Relaxed structures from a DFT study of SiH3(NiPr2) adsorbed on fluorinated monoclinic ZrO2(-111), with 18.0 F per nm²

They can include metastable forms and reference structures, such as a clean host or a free molecule. Learned potentials proposed many of the starting structures, and made any amorphous part.

A slab (C6F48H17NO48SiZr36), relaxed in r2SCAN+rVV10 with the first 48 atoms held:
157
Lattice="11.9703 0 0 -4.9808 11.1149 0 0 0 32" pbc="T T F"
F 9.416 1.998 5.005
F 3.769 5.708 5.004
F -1.879 9.416 5
F 6.556 1.361 5.582
F 0.907 5.067 5.582
F 7.224 8.771 5.582
F 2.499 2.95 5.812
F 8.819 6.657 5.812
F 3.168 10.36 5.813
F -0.054 2.424 5.918
F 6.268 6.127 5.92
F 0.618 9.832 5.919
F 1.662 0.015 6.116
F 7.983 3.722 6.116
F 2.332 7.427 6.116
F 10.669 0.321 6.457
F 5.018 4.027 6.457
F -0.633 7.733 6.457
Zr 9.733 2.516 6.792
Zr 4.082 6.221 6.792
Zr -1.568 9.925 6.79
O 4.276 0.652 6.855
O -1.375 4.358 6.854
O 4.945 8.062 6.856
Zr 6.382 0.217 7.083
Zr 0.731 3.923 7.081
Zr 7.05 7.628 7.082
Zr 3.832 2.529 7.253
Zr -1.818 6.235 7.253
Zr 4.502 9.94 7.253
F 8.421 0.907 7.529
F 2.77 4.612 7.528
F -2.88 8.319 7.529
Zr 0.495 0.382 7.725
Zr 6.815 4.087 7.724
Zr 1.165 7.793 7.724
F 1.828 2.098 7.913
F 8.149 5.802 7.914
F 2.499 9.507 7.915
O 5.924 2.207 7.965
O 0.273 5.912 7.965
O 6.593 9.617 7.966
O -0.662 2.122 8.224
O 5.658 5.827 8.225
O 0.008 9.533 8.225
O 8.57 3.279 8.473
O 2.92 6.984 8.473
O -2.73 10.69 8.473
O 3.852 2.961 9.201
O -1.796 6.676 9.193
O 4.521 10.374 9.207
O 6.665 0.247 9.537
O 1.008 3.948 9.516
O 7.323 7.654 9.516
O 0.222 0.29 9.843
O 6.549 3.99 9.841
O 0.893 7.701 9.84
Zr 5.545 2.029 10.147
Zr -0.088 5.724 10.123
Zr 6.222 9.435 10.146
O 4.248 0.464 10.308
Zr -0.28 2.366 10.334
O -1.405 4.169 10.291
Zr 6.033 6.068 10.326
O 4.922 7.869 10.32
Zr 0.393 9.782 10.347
Zr 8.615 3.544 10.528
O 4.065 5.444 10.542
Zr 2.952 7.244 10.541
Zr -2.692 10.95 10.544
O 9.72 1.736 10.57
O -1.568 9.148 10.579
Zr -2.875 7.588 10.74
Zr 8.44 0.156 10.77
Zr 2.789 3.881 10.762
O 1.785 1.906 11.027
O 8.095 5.614 11.028
O 2.451 9.311 11.046
O 7.325 1.959 11.402
O 1.663 5.662 11.374
O -3.972 9.369 11.367
O 4.501 2.956 11.699
O -1.185 6.621 11.672
O 5.139 10.315 11.716
O -0.24 2.673 12.386
O 6.042 6.272 12.402
O 0.455 10.112 12.411
O 3.307 7.453 12.642
O 2.646 0.078 12.669
O 8.955 3.786 12.654
O 2.393 3.704 12.908
O -3.252 7.392 12.89
F 0.811 7.541 12.945
O 3.09 11.079 12.944
F 0.174 0.121 12.958
Zr 1.5 1.833 13.123
Zr 7.812 5.529 13.134
F 6.492 3.771 13.185
Zr 2.179 9.213 13.158
F -0.112 5.003 13.36
F 6.275 8.654 13.367
F 5.543 1.384 13.471
Zr -1.181 7.07 13.618
Zr 7.693 1.97 13.654
Zr 4.434 3.39 13.712
Zr 5.21 10.765 13.705
Zr 1.934 5.722 13.765
Zr -3.651 9.391 13.776
O 9.761 1.564 13.872
O -1.544 8.969 13.933
O 4.006 5.301 14.023
Zr -1.406 3.415 14.107
Zr 4.905 7.098 14.093
Zr -0.724 10.832 14.119
F 4.019 9.183 14.349
F 3.234 1.853 14.434
F -2.365 5.558 14.427
F 0.328 2.181 14.746
F 6.692 5.97 14.761
F 1.027 9.622 14.769
F 2.645 7.254 14.935
F 8.442 3.391 14.98
F 6.686 10.29 15.042
F -2.813 10.811 15.014
F 0.142 6.673 15.067
F 7.316 1.004 15.249
F 1.758 4.568 15.271
F 8.246 8.207 15.276
F 5.407 3.178 15.361
H 4.467 11.046 15.738
F 4.581 0.204 15.918
F -1.095 3.873 15.917
F 5.144 7.547 15.92
H 11.035 1.121 17.016
Si 10.001 0.078 17.179
H 6.933 2.191 17.193
H 1.672 10.498 17.197
H 2.926 9.25 17.356
H 5.534 9.84 17.453
H 9.324 2.552 17.901
C 2.215 9.876 17.908
C 7.215 2.497 18.197
H 7.176 3.587 18.246
N 8.831 0.582 18.286
H 1.507 9.202 18.394
C 8.621 2.021 18.553
H 6.468 2.115 18.895
C 2.938 10.736 18.941
H 7.167 0.218 19.462
H 4.399 9.23 19.499
C 8.973 2.363 19.998
C 3.664 9.882 19.977
H 10.001 2.079 20.228
H 8.862 3.435 20.17
H 2.954 9.247 20.511
H 8.308 1.846 20.694
H 4.184 10.508 20.703

A slab (C6F48H17NO48SiZr36), relaxed in r2SCAN+rVV10 with the first 48 atoms held:
157
Lattice="11.9703 0 0 -4.9808 11.1149 0 0 0 32" pbc="T T F"
F 9.416 1.998 5.005
F 3.769 5.708 5.004
F -1.879 9.416 5
F 6.556 1.361 5.582
F 0.907 5.067 5.582
F 7.224 8.771 5.582
F 2.499 2.95 5.812
F 8.819 6.657 5.812
F 3.168 10.36 5.813
F -0.054 2.424 5.918
F 6.268 6.127 5.92
F 0.618 9.832 5.919
F 1.662 0.015 6.116
F 7.983 3.722 6.116
F 2.332 7.427 6.116
F 10.669 0.321 6.457
F 5.018 4.027 6.457
F -0.633 7.733 6.457
Zr 9.733 2.516 6.792
Zr 4.082 6.221 6.792
Zr -1.568 9.925 6.79
O 4.276 0.652 6.855
O -1.375 4.358 6.854
O 4.945 8.062 6.856
Zr 6.382 0.217 7.083
Zr 0.731 3.923 7.081
Zr 7.05 7.628 7.082
Zr 3.832 2.529 7.253
Zr -1.818 6.235 7.253
Zr 4.502 9.94 7.253
F 8.421 0.907 7.529
F 2.77 4.612 7.528
F -2.88 8.319 7.529
Zr 0.495 0.382 7.725
Zr 6.815 4.087 7.724
Zr 1.165 7.793 7.724
F 1.828 2.098 7.913
F 8.149 5.802 7.914
F 2.499 9.507 7.915
O 5.924 2.207 7.965
O 0.273 5.912 7.965
O 6.593 9.617 7.966
O -0.662 2.122 8.224
O 5.658 5.827 8.225
O 0.008 9.533 8.225
O 8.57 3.279 8.473
O 2.92 6.984 8.473
O -2.73 10.69 8.473
O 3.852 2.961 9.202
O -1.796 6.675 9.193
O 4.52 10.374 9.209
O 6.665 0.247 9.539
O 1.009 3.947 9.516
O 7.322 7.655 9.516
O 0.222 0.29 9.843
O 6.548 3.989 9.841
O 0.894 7.702 9.84
Zr 5.545 2.029 10.148
Zr -0.088 5.724 10.123
Zr 6.221 9.436 10.148
O 4.247 0.464 10.309
Zr -0.281 2.366 10.333
O -1.405 4.169 10.29
Zr 6.033 6.067 10.325
O 4.923 7.869 10.32
Zr 0.394 9.782 10.349
Zr 8.615 3.543 10.527
O 4.065 5.444 10.541
Zr 2.952 7.244 10.54
Zr -2.691 10.95 10.544
O 9.719 1.735 10.569
O -1.568 9.148 10.579
Zr -2.876 7.587 10.739
Zr 8.44 0.157 10.774
Zr 2.789 3.882 10.762
O 1.785 1.906 11.027
O 8.094 5.613 11.027
O 2.451 9.311 11.048
O 7.324 1.958 11.404
O 1.664 5.663 11.374
O -3.972 9.371 11.369
O 4.498 2.953 11.7
O -1.184 6.621 11.671
O 5.14 10.319 11.721
O -0.244 2.67 12.386
O 6.041 6.268 12.4
O 0.456 10.112 12.412
O 8.957 3.784 12.648
O 3.31 7.455 12.639
O 2.642 0.077 12.67
O 2.391 3.704 12.908
O -3.252 7.39 12.884
F 0.811 7.542 12.944
F 0.172 0.123 12.961
O 3.09 11.081 12.95
Zr 1.5 1.834 13.122
Zr 7.813 5.526 13.135
F 6.489 3.772 13.175
Zr 2.179 9.214 13.161
F -0.111 5.002 13.355
F 6.275 8.649 13.357
F 5.543 1.383 13.475
Zr -1.181 7.072 13.615
Zr 7.688 1.973 13.66
Zr 4.433 3.391 13.712
Zr 5.213 10.767 13.713
Zr 1.931 5.722 13.766
Zr -3.652 9.392 13.766
O 9.755 1.565 13.888
O -1.542 8.97 13.926
O 4.003 5.303 14.022
Zr -1.409 3.417 14.1
Zr 4.903 7.099 14.082
Zr -0.725 10.831 14.125
F 3.234 1.853 14.436
F -2.363 5.559 14.422
F 4.022 9.187 14.351
F 0.326 2.181 14.744
F 6.691 5.975 14.759
F 1.032 9.63 14.773
F 2.639 7.261 14.928
F 8.427 3.411 14.965
F 6.688 10.268 15.04
F -2.819 10.807 15.014
F 0.143 6.67 15.064
F 7.31 1.011 15.262
F 1.758 4.568 15.273
F 8.262 8.195 15.263
F 5.412 3.181 15.355
H 4.584 11.038 15.767
F 4.566 0.189 15.927
F -1.096 3.874 15.909
F 5.132 7.543 15.915
Si 9.141 0.095 17.244
H 0.649 0.403 17.187
H -0.421 1.818 17.226
H 6.973 8.858 17.248
H 8.905 1.548 17.324
H 2.963 10.348 17.31
C 0.195 1.152 17.837
H 4.651 8.763 18.136
H 0.989 1.764 18.27
C 6.767 8.668 18.299
H 6.743 7.586 18.445
N 5.325 10.706 18.361
C 5.43 9.275 18.712
C 11.328 0.496 18.928
H 7.592 9.063 18.896
H 10.064 2.22 19.306
H 7.01 10.981 19.527
C 10.708 1.534 19.859
C 5.139 9.051 20.194
H -0.481 2.127 20.339
H 5.171 7.985 20.427
H 4.154 9.436 20.459
H 10.111 1.052 20.634
H 5.883 9.548 20.821

A slab (C6F48H17NO48SiZr36), relaxed in r2SCAN+rVV10 with the first 48 atoms held:
157
Lattice="11.9703 0 0 -4.9808 11.1149 0 0 0 32" pbc="T T F"
F 9.416 1.998 5.005
F 3.769 5.708 5.004
F -1.879 9.416 5
F 6.556 1.361 5.582
F 0.907 5.067 5.582
F 7.224 8.771 5.582
F 2.499 2.95 5.812
F 8.819 6.657 5.812
F 3.168 10.36 5.813
F -0.054 2.424 5.918
F 6.268 6.127 5.92
F 0.618 9.832 5.919
F 1.662 0.015 6.116
F 7.983 3.722 6.116
F 2.332 7.427 6.116
F 10.669 0.321 6.457
F 5.018 4.027 6.457
F -0.633 7.733 6.457
Zr 9.733 2.516 6.792
Zr 4.082 6.221 6.792
Zr -1.568 9.925 6.79
O 4.276 0.652 6.855
O -1.375 4.358 6.854
O 4.945 8.062 6.856
Zr 6.382 0.217 7.083
Zr 0.731 3.923 7.081
Zr 7.05 7.628 7.082
Zr 3.832 2.529 7.253
Zr -1.818 6.235 7.253
Zr 4.502 9.94 7.253
F 8.421 0.907 7.529
F 2.77 4.612 7.528
F -2.88 8.319 7.529
Zr 0.495 0.382 7.725
Zr 6.815 4.087 7.724
Zr 1.165 7.793 7.724
F 1.828 2.098 7.913
F 8.149 5.802 7.914
F 2.499 9.507 7.915
O 5.924 2.207 7.965
O 0.273 5.912 7.965
O 6.593 9.617 7.966
O -0.662 2.122 8.224
O 5.658 5.827 8.225
O 0.008 9.533 8.225
O 8.57 3.279 8.473
O 2.92 6.984 8.473
O -2.73 10.69 8.473
O 3.854 2.97 9.193
O -1.8 6.669 9.209
O 4.522 10.371 9.202
O 6.66 0.242 9.516
O 1.003 3.95 9.516
O 7.335 7.657 9.539
O 0.228 0.284 9.841
O 6.544 3.997 9.841
O 0.892 7.7 9.842
Zr 5.562 2.019 10.123
Zr -0.099 5.731 10.147
Zr 6.214 9.438 10.148
O 4.246 0.464 10.291
Zr -0.286 2.363 10.325
O -1.397 4.164 10.32
Zr 6.045 6.077 10.349
O 4.917 7.874 10.309
Zr 0.389 9.776 10.333
O 9.716 1.739 10.541
Zr 8.603 3.539 10.54
Zr 2.959 7.245 10.544
Zr -2.686 10.953 10.527
O 4.082 5.443 10.579
O -1.581 9.145 10.569
Zr 2.775 3.882 10.738
Zr 8.439 0.177 10.762
Zr -2.861 7.567 10.774
O 1.774 1.908 11.027
O 8.102 5.606 11.048
O 2.454 9.316 11.027
O 7.315 1.958 11.374
O 1.679 5.666 11.369
O -3.977 9.368 11.404
O 4.467 2.916 11.671
O -1.18 6.614 11.721
O 5.168 10.362 11.7
O -0.278 2.564 12.4
O 6.107 6.407 12.412
O 0.427 10.08 12.386
O 2.637 0.08 12.649
O 8.961 3.75 12.639
O 3.312 7.487 12.67
O 2.398 3.685 12.884
F 6.462 3.837 12.944
O -3.23 7.376 12.95
O 3.061 11.114 12.909
F 0.842 7.533 12.96
Zr 1.494 1.821 13.135
Zr 2.17 9.244 13.123
F 0.169 0.067 13.174
Zr 7.83 5.509 13.16
F 5.54 1.297 13.356
F -0.045 4.944 13.357
F 6.214 8.792 13.475
Zr 4.47 3.366 13.615
Zr -1.106 7.062 13.712
Zr -3.613 9.383 13.661
Zr 5.104 10.801 13.712
Zr 7.582 2.017 13.766
Zr 1.999 5.686 13.766
O 4.109 5.265 13.926
O -1.546 8.975 13.888
O 9.654 1.597 14.022
Zr -1.416 3.394 14.081
Zr 4.926 7.126 14.125
Zr -0.739 10.826 14.1
F 3.288 1.854 14.422
F -2.297 5.482 14.351
F 3.904 9.262 14.436
F 0.996 9.591 14.744
F 0.371 2.27 14.759
F 6.683 5.925 14.773
F 8.29 3.556 14.928
F 0.369 6.563 15.039
F 2.833 7.102 15.014
F -2.874 10.82 14.966
F 5.793 2.966 15.064
F 7.409 0.863 15.273
F 1.943 4.49 15.263
F 7.982 8.419 15.262
F 6.085 10.589 15.354
H -1.729 7.335 15.769
F 4.554 0.168 15.91
F -1.187 3.838 15.915
F 5.237 7.599 15.926
H 0.661 5.15 17.244
Si -2.155 7.497 17.246
H 1.323 7.807 17.19
H 0.254 9.222 17.234
H 8.621 6.632 17.307
H -2.394 8.949 17.333
C 0.869 8.554 17.843
H -1.661 5.048 18.132
C 0.454 4.955 18.294
H 1.664 9.164 18.278
H 0.432 3.873 18.435
N -0.991 6.991 18.363
C -0.883 5.558 18.71
H 1.279 5.348 18.892
C 0.032 7.895 18.932
H -1.233 9.617 19.314
H 0.694 7.264 19.529
C -0.589 8.93 19.865
C -1.173 5.33 20.19
H 0.192 9.523 20.347
H -1.139 4.263 20.421
H -2.159 5.712 20.458
H -1.186 8.446 20.639
H -0.43 5.827 20.819

A slab (C6F48H17NO48SiZr36), relaxed in r2SCAN+rVV10 with the first 48 atoms held:
157
Lattice="11.9703 0 0 -4.9808 11.1149 0 0 0 32" pbc="T T F"
F 9.416 1.998 5.005
F 3.769 5.708 5.004
F -1.879 9.416 5
F 6.556 1.361 5.582
F 0.907 5.067 5.582
F 7.224 8.771 5.582
F 2.499 2.95 5.812
F 8.819 6.657 5.812
F 3.168 10.36 5.813
F -0.054 2.424 5.918
F 6.268 6.127 5.92
F 0.618 9.832 5.919
F 1.662 0.015 6.116
F 7.983 3.722 6.116
F 2.332 7.427 6.116
F 10.669 0.321 6.457
F 5.018 4.027 6.457
F -0.633 7.733 6.457
Zr 9.733 2.516 6.792
Zr 4.082 6.221 6.792
Zr -1.568 9.925 6.79
O 4.276 0.652 6.855
O -1.375 4.358 6.854
O 4.945 8.062 6.856
Zr 6.382 0.217 7.083
Zr 0.731 3.923 7.081
Zr 7.05 7.628 7.082
Zr 3.832 2.529 7.253
Zr -1.818 6.235 7.253
Zr 4.502 9.94 7.253
F 8.421 0.907 7.529
F 2.77 4.612 7.528
F -2.88 8.319 7.529
Zr 0.495 0.382 7.725
Zr 6.815 4.087 7.724
Zr 1.165 7.793 7.724
F 1.828 2.098 7.913
F 8.149 5.802 7.914
F 2.499 9.507 7.915
O 5.924 2.207 7.965
O 0.273 5.912 7.965
O 6.593 9.617 7.966
O -0.662 2.122 8.224
O 5.658 5.827 8.225
O 0.008 9.533 8.225
O 8.57 3.279 8.473
O 2.92 6.984 8.473
O -2.73 10.69 8.473
O 3.851 2.96 9.202
O -1.796 6.677 9.192
O 4.519 10.374 9.21
O 6.667 0.247 9.54
O 1.008 3.946 9.515
O 7.321 7.655 9.515
O 0.222 0.292 9.842
O 6.549 3.989 9.841
O 0.894 7.703 9.841
Zr 5.544 2.029 10.149
Zr -0.089 5.724 10.122
Zr 6.221 9.437 10.149
O 4.248 0.464 10.309
Zr -0.28 2.366 10.332
O -1.405 4.168 10.29
Zr 6.034 6.067 10.323
O 4.923 7.869 10.323
Zr 0.394 9.783 10.35
Zr 8.615 3.542 10.526
O 4.066 5.443 10.54
Zr 2.952 7.243 10.54
Zr -2.692 10.951 10.545
O 9.719 1.735 10.57
O -1.567 9.149 10.581
Zr -2.877 7.591 10.738
Zr 8.44 0.155 10.777
Zr 2.789 3.88 10.763
O 1.784 1.907 11.03
O 8.097 5.614 11.026
O 2.452 9.312 11.053
O 7.324 1.957 11.406
O 1.663 5.661 11.371
O -3.972 9.373 11.364
O 4.502 2.956 11.701
O -1.188 6.623 11.668
O 5.139 10.32 11.723
O -0.243 2.668 12.389
O 6.045 6.265 12.399
O 0.457 10.114 12.414
O 8.959 3.78 12.645
O 3.307 7.444 12.635
O 2.648 0.083 12.67
O 2.392 3.702 12.909
O -3.253 7.395 12.888
F 0.807 7.546 12.934
F 0.176 0.12 12.967
O 3.089 11.08 12.963
Zr 1.501 1.832 13.128
Zr 7.819 5.525 13.132
F 6.492 3.77 13.194
Zr 2.179 9.207 13.163
F -0.109 5.007 13.345
F 6.287 8.652 13.361
F 5.544 1.389 13.482
Zr -1.182 7.076 13.611
Zr 7.697 1.974 13.659
Zr 4.431 3.393 13.716
Zr 5.214 10.769 13.716
Zr 1.93 5.728 13.761
Zr -3.654 9.392 13.785
O 9.758 1.566 13.901
O -1.545 8.974 13.938
O 4 5.305 14.023
Zr -1.401 3.42 14.098
Zr 4.912 7.093 14.073
Zr -0.724 10.836 14.123
F 4.038 9.166 14.326
F 3.233 1.855 14.439
F -2.362 5.565 14.415
F 0.324 2.178 14.752
F 6.7 5.974 14.756
F 1.03 9.637 14.772
F 2.62 7.281 14.915
F 8.447 3.424 14.962
F -2.821 10.818 15.015
F 0.141 6.673 15.058
F 6.675 10.283 15.054
F 7.298 1.061 15.281
F 1.761 4.575 15.269
F 8.249 8.205 15.282
F 5.384 3.196 15.376
H 4.463 11.058 15.745
F 4.574 0.198 15.927
F -1.064 3.928 15.889
F 5.128 7.522 15.908
H 2.866 9.68 16.804
Si 4.069 10.471 17.129
H 7.797 2.82 17.18
H 5.259 9.671 17.467
H 6.75 0.603 17.664
H 10.638 2.358 17.654
H 11.437 0.781 17.807
C 7.323 2.596 18.134
H 6.288 2.936 18.082
N 8.718 0.529 18.297
C 7.36 1.099 18.425
C 10.956 1.594 18.362
H 7.823 3.173 18.915
H -0.256 2.029 19.015
C 9.774 1.075 19.174
H 9.329 1.928 19.694
C 6.756 0.781 19.79
H 5.737 1.167 19.846
H 5.723 10.319 19.76
H 1.749 10.82 19.965
C 10.214 0.061 20.227
H 7.33 1.248 20.595
H 4.38 10.812 20.799
H 10.927 0.516 20.919

A slab (C6F48H17NO48SiZr36), relaxed in r2SCAN+rVV10 with the first 48 atoms held:
157
Lattice="11.9703 0 0 -4.9808 11.1149 0 0 0 32" pbc="T T F"
F 9.416 1.998 5.005
F 3.769 5.708 5.004
F -1.879 9.416 5
F 6.556 1.361 5.582
F 0.907 5.067 5.582
F 7.224 8.771 5.582
F 2.499 2.95 5.812
F 8.819 6.657 5.812
F 3.168 10.36 5.813
F -0.054 2.424 5.918
F 6.268 6.127 5.92
F 0.618 9.832 5.919
F 1.662 0.015 6.116
F 7.983 3.722 6.116
F 2.332 7.427 6.116
F 10.669 0.321 6.457
F 5.018 4.027 6.457
F -0.633 7.733 6.457
Zr 9.733 2.516 6.792
Zr 4.082 6.221 6.792
Zr -1.568 9.925 6.79
O 4.276 0.652 6.855
O -1.375 4.358 6.854
O 4.945 8.062 6.856
Zr 6.382 0.217 7.083
Zr 0.731 3.923 7.081
Zr 7.05 7.628 7.082
Zr 3.832 2.529 7.253
Zr -1.818 6.235 7.253
Zr 4.502 9.94 7.253
F 8.421 0.907 7.529
F 2.77 4.612 7.528
F -2.88 8.319 7.529
Zr 0.495 0.382 7.725
Zr 6.815 4.087 7.724
Zr 1.165 7.793 7.724
F 1.828 2.098 7.913
F 8.149 5.802 7.914
F 2.499 9.507 7.915
O 5.924 2.207 7.965
O 0.273 5.912 7.965
O 6.593 9.617 7.966
O -0.662 2.122 8.224
O 5.658 5.827 8.225
O 0.008 9.533 8.225
O 8.57 3.279 8.473
O 2.92 6.984 8.473
O -2.73 10.69 8.473
O 3.852 2.962 9.201
O -1.8 6.669 9.198
O 4.521 10.376 9.199
O 6.656 0.242 9.514
O 1.007 3.948 9.517
O 7.324 7.651 9.512
O 0.223 0.289 9.839
O 6.543 3.993 9.84
O 0.894 7.697 9.839
Zr 5.559 2.019 10.129
Zr -0.096 5.726 10.126
Zr 6.227 9.43 10.126
O 4.253 0.461 10.314
Zr -0.283 2.362 10.338
O -1.399 4.167 10.31
Zr 6.035 6.067 10.338
O 4.92 7.872 10.307
Zr 0.385 9.772 10.337
Zr 8.607 3.541 10.546
Zr 2.958 7.248 10.541
Zr -2.694 10.95 10.544
O 9.722 1.736 10.566
O 4.069 5.441 10.565
O -1.581 9.146 10.561
Zr -2.882 7.589 10.749
Zr 8.421 0.177 10.751
Zr 2.772 3.878 10.752
O 1.779 1.905 11.033
O 8.098 5.613 11.034
O 2.447 9.318 11.033
O 7.323 1.957 11.369
O 1.67 5.663 11.377
O -3.982 9.368 11.368
O 4.478 2.932 11.693
O -1.176 6.645 11.678
O 5.148 10.341 11.684
O -0.25 2.621 12.406
O 6.065 6.331 12.406
O 0.411 10.019 12.405
O 2.666 0.081 12.656
O 8.987 3.792 12.659
O 3.334 7.494 12.653
O 2.403 3.685 12.898
O -3.254 7.399 12.903
O 3.07 11.097 12.902
F 0.179 0.096 12.974
F 6.5 3.812 12.955
F 0.846 7.509 12.965
Zr 1.512 1.815 13.147
Zr 7.829 5.525 13.146
Zr 2.178 9.227 13.146
F 5.557 1.262 13.343
F -0.114 4.991 13.338
F 6.22 8.685 13.364
Zr 4.504 3.362 13.638
Zr -1.162 7.069 13.627
Zr 5.162 10.771 13.629
Zr 7.6 1.97 13.801
Zr 1.944 5.682 13.754
Zr -3.706 9.382 13.803
O 9.711 1.539 14.002
O 4.045 5.243 13.99
O -1.603 8.95 14.02
Zr -1.41 3.385 14.101
Zr 4.9 7.086 14.102
Zr -0.743 10.791 14.099
F 3.306 1.867 14.424
F -2.357 5.582 14.433
F 3.97 9.275 14.432
F 0.342 2.17 14.76
F 6.654 5.87 14.758
F 1.012 9.586 14.759
F 5.906 2.904 15.031
F 8.421 3.448 14.978
F 2.736 7.15 14.96
F -2.903 10.867 14.972
F 0.171 6.655 15.063
F 6.503 10.351 15.072
F 1.706 4.522 15.237
F 7.461 0.797 15.287
F 8.088 8.224 15.294
F 4.58 0.212 15.878
F -1.072 3.904 15.887
F 5.212 7.573 15.9
H 3.475 3.625 16.474
H 4.864 4.669 16.875
H 0.875 1.045 17.2
H 2.634 1.244 17.323
C 4.201 3.885 17.253
H 1.473 3.44 17.354
H 4.796 2.998 17.473
H 1.894 5.532 17.528
C 1.688 1.377 17.851
H 3.371 6.442 17.854
C 2.701 5.674 18.249
H -0.669 2.729 18.321
C 1.495 2.835 18.265
C 3.462 4.371 18.504
H 1.703 0.727 18.728
C 0.155 3.038 18.967
N 2.625 3.316 19.077
H 0.01 4.087 19.231
H 2.264 6.045 19.177
H 4.235 4.587 19.251
H 0.1 2.443 19.884
Si 2.804 2.933 20.741
H 2.27 1.573 21.004
H 4.253 2.983 21.066
H 2.113 3.861 21.685
